Relaxed structures: P6/mmm LaCu2(0001) on Pnma TiSi(001)

3 cells of LaCu2(0001) on 2 of TiSi(001), with [01-10] along [010]; the film is strained by +1.2% and −2.2% in the plane and +1.1% along its normal. The learned potential PET-MAD placed the film on the substrate, for up to three pairs of terminations. DFT then relaxed up to 6 Å on each side of the interface, with the rest of the substrate held and the rest of the film rigid, and the same atoms of each slab alone.

The interface (18 Cu, 9 La, 20 Si and 20 Ti atoms), relaxed in r2SCAN+rVV10:
67
Lattice="-7.2539 0 0 -3.6269 -6.4998 0 0 0 35.84" pbc="T T F"
Si -8.162 -6.284 6.994
Si -4.535 -6.284 6.994
Ti -6.35 -4.592 7.092
Ti -2.723 -4.592 7.092
Si -8.163 -2.946 7.919
Si -4.536 -2.946 7.919
Ti -6.349 -1.117 8.154
Ti -2.722 -1.117 8.154
Ti -8.162 -5.337 9.442
Ti -4.535 -5.337 9.442
Si -6.348 -3.519 9.477
Si -2.721 -3.519 9.477
Ti -8.161 -2.097 10.601
Ti -4.534 -2.097 10.601
Si -6.348 -0.286 10.553
Si -2.721 -0.286 10.553
Ti -6.347 -4.393 11.889
Ti -2.72 -4.393 11.889
Si -8.161 -6.214 11.972
Si -4.534 -6.214 11.972
Si -8.161 -2.964 13.022
Si -4.534 -2.964 13.022
Ti -6.347 -1.151 13.102
Ti -2.719 -1.155 13.083
Ti -4.526 -5.351 14.368
Ti -8.169 -5.345 14.39
Si -6.35 -3.536 14.477
Si -2.718 -3.523 14.462
Si -6.329 -0.295 15.511
Si -2.734 -0.288 15.463
Ti -4.535 -2.125 15.625
Ti -8.157 -2.135 15.659
Ti -2.707 -4.381 16.842
Si -4.533 -6.212 16.867
Ti -6.347 -4.385 16.887
Si -8.162 -6.228 17
Ti -2.655 -1.235 17.891
Si -4.437 -3.06 18.09
Ti -6.421 -1.194 18.053
Si -8.21 -3.119 18.332
Cu -4.387 -5.463 19.024
Cu -8.836 -5.373 19.146
Cu -6.11 -3.553 19.49
Cu -4.383 -1.198 19.674
Cu -1.602 -1.208 20.052
Cu -8.052 -3.349 20.754
La -3.492 -3.53 21.199
La -6.669 -5.731 21.556
La -6.525 -0.93 21.617
Cu -7.954 -3.45 23.204
Cu -1.843 -1.362 23.155
Cu -5.536 -3.435 23.444
Cu -4.324 -5.597 23.512
Cu -9.109 -5.547 23.533
Cu -4.277 -1.3 23.474
La -6.716 -5.63 25.343
La -3.09 -3.463 25.343
La -6.716 -1.297 25.343
Cu -9.116 -5.625 27.32
Cu -4.298 -5.626 27.32
Cu -7.925 -3.46 27.32
Cu -5.489 -3.459 27.32
Cu -4.298 -1.293 27.32
Cu -1.862 -1.292 27.32
La -6.708 -5.628 28.973
La -3.081 -3.462 28.973
La -6.708 -1.295 28.973

The strained slab of P6/mmm LaCu2(0001) alone (18 Cu and 9 La atoms), relaxed in r2SCAN+rVV10:
27
Lattice="-7.2539 0 0 -3.6269 -6.4998 0 0 0 22.4" pbc="T T F"
Cu -9.083 -5.632 6.509
Cu -4.277 -5.632 6.51
Cu -7.903 -3.466 6.509
Cu -5.455 -3.465 6.51
Cu -4.276 -1.298 6.509
Cu -1.828 -1.299 6.507
La -6.68 -5.635 8.322
La -3.051 -3.466 8.322
La -6.68 -1.301 8.322
Cu -9.083 -5.633 10.283
Cu -4.271 -5.636 10.282
Cu -7.898 -3.469 10.284
Cu -5.456 -3.467 10.283
Cu -4.271 -1.303 10.283
Cu -1.829 -1.3 10.284
La -6.676 -5.638 12.204
La -3.049 -3.471 12.204
La -6.676 -1.304 12.204
Cu -9.075 -5.633 14.181
Cu -4.258 -5.634 14.18
Cu -7.885 -3.467 14.18
Cu -5.448 -3.467 14.181
Cu -4.258 -1.301 14.18
Cu -1.821 -1.3 14.181
La -6.668 -5.636 15.833
La -3.041 -3.469 15.833
La -6.668 -1.303 15.833

The interface (18 Cu, 9 La, 20 Si and 20 Ti atoms), relaxed in r2SCAN+rVV10:
67
Lattice="-7.2539 0 0 -3.6269 -6.4998 0 0 0 35.84" pbc="T T F"
Si -8.162 -6.284 6.605
Si -4.535 -6.284 6.605
Ti -6.35 -4.592 6.703
Ti -2.723 -4.592 6.703
Si -8.163 -2.946 7.53
Si -4.536 -2.946 7.53
Ti -6.349 -1.117 7.765
Ti -2.722 -1.117 7.765
Ti -8.162 -5.337 9.053
Ti -4.535 -5.337 9.053
Si -6.348 -3.519 9.088
Si -2.721 -3.519 9.088
Ti -8.161 -2.097 10.213
Ti -4.534 -2.097 10.213
Si -6.348 -0.286 10.164
Si -2.721 -0.286 10.164
Ti -6.347 -4.393 11.501
Ti -2.72 -4.393 11.501
Si -8.161 -6.214 11.583
Si -4.534 -6.214 11.583
Si -8.161 -2.964 12.633
Si -4.534 -2.964 12.633
Ti -2.72 -1.152 12.715
Ti -6.348 -1.15 12.704
Ti -8.15 -5.361 14.023
Ti -4.544 -5.361 14.022
Si -6.347 -3.522 14.034
Si -2.721 -3.544 14.074
Si -6.349 -0.278 15.11
Si -2.722 -0.3 15.138
Ti -8.162 -2.129 15.24
Ti -4.537 -2.128 15.238
Ti -6.352 -4.403 16.342
Ti -2.722 -4.41 16.467
Si -8.149 -6.213 16.783
Si -4.549 -6.214 16.783
Ti -6.346 -1.425 17.369
Ti -2.723 -1.373 17.508
Si -8.137 -3.156 17.73
Si -4.567 -3.164 17.721
La -6.375 -4.987 19.628
La -6.381 -0.629 19.931
La -2.749 -2.928 20.159
Cu -8.762 -5.028 21.801
Cu -3.981 -5.026 21.797
Cu -7.572 -2.846 21.835
Cu -5.176 -2.846 21.837
Cu -3.969 -0.65 21.777
Cu -1.528 -0.647 21.769
La -6.37 -5.005 23.7
La -6.376 -0.662 23.743
La -2.747 -2.821 23.779
Cu -8.777 -4.989 25.674
Cu -3.965 -4.989 25.674
Cu -7.592 -2.823 25.674
Cu -5.15 -2.823 25.674
Cu -3.965 -0.656 25.674
Cu -1.523 -0.656 25.674
La -6.365 -4.987 27.615
La -2.738 -2.821 27.615
La -6.365 -0.654 27.615
Cu -8.77 -4.984 29.397
Cu -3.96 -4.984 29.395
Cu -7.587 -2.817 29.395
Cu -5.143 -2.817 29.397
Cu -3.96 -0.65 29.395
Cu -1.516 -0.651 29.397

The strained slab of P6/mmm LaCu2(0001) alone (18 Cu and 9 La atoms), relaxed in r2SCAN+rVV10:
27
Lattice="-7.2539 0 0 -3.6269 -6.4998 0 0 0 22.4" pbc="T T F"
La -6.372 -4.976 6.52
La -2.745 -2.809 6.52
La -6.372 -0.643 6.52
Cu -8.779 -4.977 8.211
Cu -3.966 -4.974 8.211
Cu -7.593 -2.807 8.211
Cu -5.152 -2.811 8.211
Cu -3.966 -0.641 8.211
Cu -1.525 -0.644 8.211
La -6.373 -4.975 10.169
La -2.746 -2.808 10.169
La -6.373 -0.642 10.169
Cu -8.777 -4.971 12.104
Cu -3.965 -4.971 12.104
Cu -7.592 -2.805 12.104
Cu -5.15 -2.805 12.104
Cu -3.965 -0.638 12.104
Cu -1.523 -0.638 12.104
La -6.364 -4.969 14.044
La -2.738 -2.803 14.044
La -6.364 -0.636 14.044
Cu -8.77 -4.966 15.827
Cu -3.96 -4.966 15.825
Cu -7.587 -2.799 15.825
Cu -5.143 -2.8 15.827
Cu -3.96 -0.632 15.825
Cu -1.516 -0.633 15.827
